Relaxed structures: Ba2SrRuO6

In Ba2SrRuO6, one O atom in 18 was replaced by F or S. All runs used one cell of 30 atoms, in which the atoms and the lattice relaxed.

Ba2SrRuO6 (R-3), spin-polarized, not the ground state, relaxed in HSE03:
{"group": "R-3", "cell": {"a": 6.094, "c": 14.431}, "sites": [["Ba", "6c", 0, 0, 0.2557], ["O", "18f", 0.0473, 0.5794, 0.2435], ["Ru", "3b", 0, 0, 0.5], ["Sr", "3a", 0, 0, 0]]}

Ba2SrRuO6 (R-3), spin-polarized, not the ground state, relaxed in HSE06:
{"group": "R-3", "cell": {"a": 6.091, "c": 14.427}, "sites": [["Ba", "6c", 0, 0, 0.2557], ["O", "18f", 0.0473, 0.579, 0.2434], ["Ru", "3b", 0, 0, 0.5], ["Sr", "3a", 0, 0, 0]]}

F substituting for O in Ba2SrRuO6 (R-3), 1 in 18, spin-polarized, not the ground state, relaxed in PBEsol:
30
Lattice="-5.9526 -0.0004 -0.0098 2.9765 5.2886 -0.058 -0.0234 0.1725 -14.5917" pbc="T T T"
Sr 2.948 5.456 -14.647
Ba -3.007 1.978 -13.433
O 0.224 2.235 -13.427
O 1.087 4.816 -13.297
O -1.577 4.263 -13.174
Ru -0.018 3.696 -12.206
O 1.534 3.119 -11.224
O -1.113 2.586 -11.082
Ba 2.954 5.415 -11.097
O -0.267 5.174 -10.974
Sr -2.97 1.949 -9.744
Ba -0.021 3.773 -8.711
O -2.748 4.111 -8.742
O -4.808 1.39 -8.28
O -1.566 0.772 -8.171
Ru -5.873 0.187 -7.377
O -1.405 4.698 -6.491
F 1.802 4.046 -6.35
Ba -2.96 1.677 -5.98
O -0.283 1.314 -5.881
Sr -0.053 3.504 -4.903
O -2.733 0.289 -3.699
O -1.883 2.882 -3.562
Ba -5.95 0.052 -3.537
O -4.533 2.349 -3.443
Ru -2.991 1.759 -2.455
O -1.44 1.186 -1.478
O -4.11 0.633 -1.378
O -3.237 3.213 -1.224
Ba -0.004 3.476 -1.222

F substituting for O in Ba2SrRuO6 (R-3), 1 in 18, spin-polarized, not the ground state, relaxed in HSE03:
30
Lattice="-6.0042 -0.0011 -0.0128 3.003 5.301 -0.0674 -0.0309 0.202 -14.6909" pbc="T T T"
Sr 2.956 5.493 -14.754
O 0.178 2.312 -13.551
Ba -3.072 2.011 -13.511
O 1.057 4.822 -13.367
O -1.612 4.318 -13.276
Ru -0.031 3.707 -12.306
O 1.544 3.08 -11.345
O -1.116 2.607 -11.232
O -0.243 5.126 -11.074
Ba -3.02 5.381 -11.116
Sr -2.991 1.945 -9.82
O -2.716 4.075 -8.778
Ba -0.007 3.759 -8.713
O -4.83 1.355 -8.37
O -1.542 0.753 -8.274
Ru -5.906 0.195 -7.428
O -1.421 4.752 -6.49
F 1.821 4.113 -6.35
Ba -2.954 1.728 -6.117
O -0.262 1.412 -5.973
Sr -0.069 3.551 -4.929
O -2.746 0.402 -3.727
Ba 0.011 0.101 -3.618
O -4.504 2.429 -3.451
O -1.85 2.955 -3.487
Ru -3.033 1.789 -2.472
O -4.225 0.626 -1.462
O -1.552 1.164 -1.48
O -3.305 3.159 -1.202
Ba -0.058 3.509 -1.241

S substituting for O in Ba2SrRuO6 (R-3), 1 in 18, spin-polarized, not the ground state, relaxed in PBEsol:
30
Lattice="-5.9795 -0.0723 0.0762 3.0493 5.3951 -0.1422 0.1742 0.2886 -14.7476" pbc="T T T"
Sr 0.101 0.297 -14.696
Ba -2.859 2.114 -13.58
O 0.413 2.393 -13.584
O 1.261 4.977 -13.536
O -1.395 4.397 -13.307
Ru 0.197 3.874 -12.372
O 1.781 3.331 -11.444
O -0.861 2.762 -11.219
O -0.015 5.371 -11.18
Ba -5.794 0.179 -11.063
Sr -2.747 2.067 -9.862
Ba 0.243 3.891 -8.886
O -2.503 4.281 -8.945
O -1.263 0.947 -8.356
O -4.55 1.408 -8.439
Ru -5.653 0.211 -7.452
O -1.084 4.789 -6.779
S 2.057 4.202 -6.35
Ba -2.762 1.43 -6.054
O 0.114 1.448 -6.078
Sr -0.171 3.505 -4.882
O -2.955 0.2 -3.57
O -2.025 2.753 -3.596
Ba 2.961 5.435 -3.582
O 1.261 2.364 -3.3
Ru -3.111 1.73 -2.393
O -1.525 1.19 -1.447
O -4.16 0.649 -1.183
O -3.246 3.267 -1.216
Ba -0.032 3.528 -1.161

S substituting for O in Ba2SrRuO6 (R-3), 1 in 18, spin-polarized, not the ground state, relaxed in HSE03:
30
Lattice="-5.9746 -0.0952 0.1148 3.0692 5.3961 -0.0856 0.2684 0.0717 -15.1084" pbc="T T T"
Sr 3.256 5.427 -15.064
Ba -2.777 1.799 -13.897
O 1.291 4.605 -13.949
O 0.418 2.03 -13.708
O -1.254 4.139 -13.485
Ru 0.345 3.648 -12.603
O 1.971 3.168 -11.835
O 0.272 5.264 -11.505
Ba -5.581 0.029 -11.283
O -0.644 2.731 -11.303
Sr -2.614 1.891 -10.108
O -4.585 1.126 -8.955
Ba 0.472 3.772 -8.981
O -2.698 4.073 -8.953
O -1.323 0.773 -8.434
Ru -5.615 0.122 -7.664
O -0.994 4.758 -7.032
O 0.351 1.66 -6.636
Ba -2.808 1.411 -6.211
S 2.271 4.371 -6.124
Sr -0.176 3.475 -4.99
O -1.928 2.403 -3.634
O -3.194 0.05 -3.52
O 1.289 2.393 -3.313
Ba 2.979 5.366 -3.344
Ru -3.126 1.662 -2.421
O -1.683 1.009 -1.372
O -3.094 3.3 -1.31
O -4.253 0.757 -1.112
Ba -0.015 3.51 -1.114

S substituting for O in Ba2SrRuO6 (R-3), 1 in 18, spin-polarized, not the ground state, relaxed in HSE06:
30
Lattice="-5.9751 -0.0965 0.1148 3.0707 5.3896 -0.0837 0.2685 0.0661 -15.1109" pbc="T T T"
Sr 3.258 5.412 -15.063
O 1.295 4.582 -13.956
Ba -2.779 1.784 -13.899
O 0.415 2.011 -13.693
O -1.246 4.126 -13.49
Ru 0.346 3.636 -12.602
O 1.972 3.162 -11.835
O 0.277 5.26 -11.516
Ba -5.579 0.026 -11.287
O -0.643 2.732 -11.296
Sr -2.613 1.884 -10.112
O -4.582 1.112 -8.96
Ba 0.475 3.763 -8.978
O -2.703 4.06 -8.944
O -1.321 0.769 -8.439
Ru -5.615 0.117 -7.666
O -0.996 4.75 -7.028
O 0.351 1.665 -6.65
Ba -2.807 1.413 -6.225
S 2.272 4.373 -6.117
Sr -0.176 3.471 -4.988
O -1.921 2.379 -3.636
O -3.209 0.044 -3.514
O 1.294 2.399 -3.307
Ba 2.979 5.364 -3.338
Ru -3.125 1.658 -2.422
O -1.696 0.991 -1.368
O -3.076 3.296 -1.315
O -4.262 0.766 -1.108
Ba -0.013 3.511 -1.113
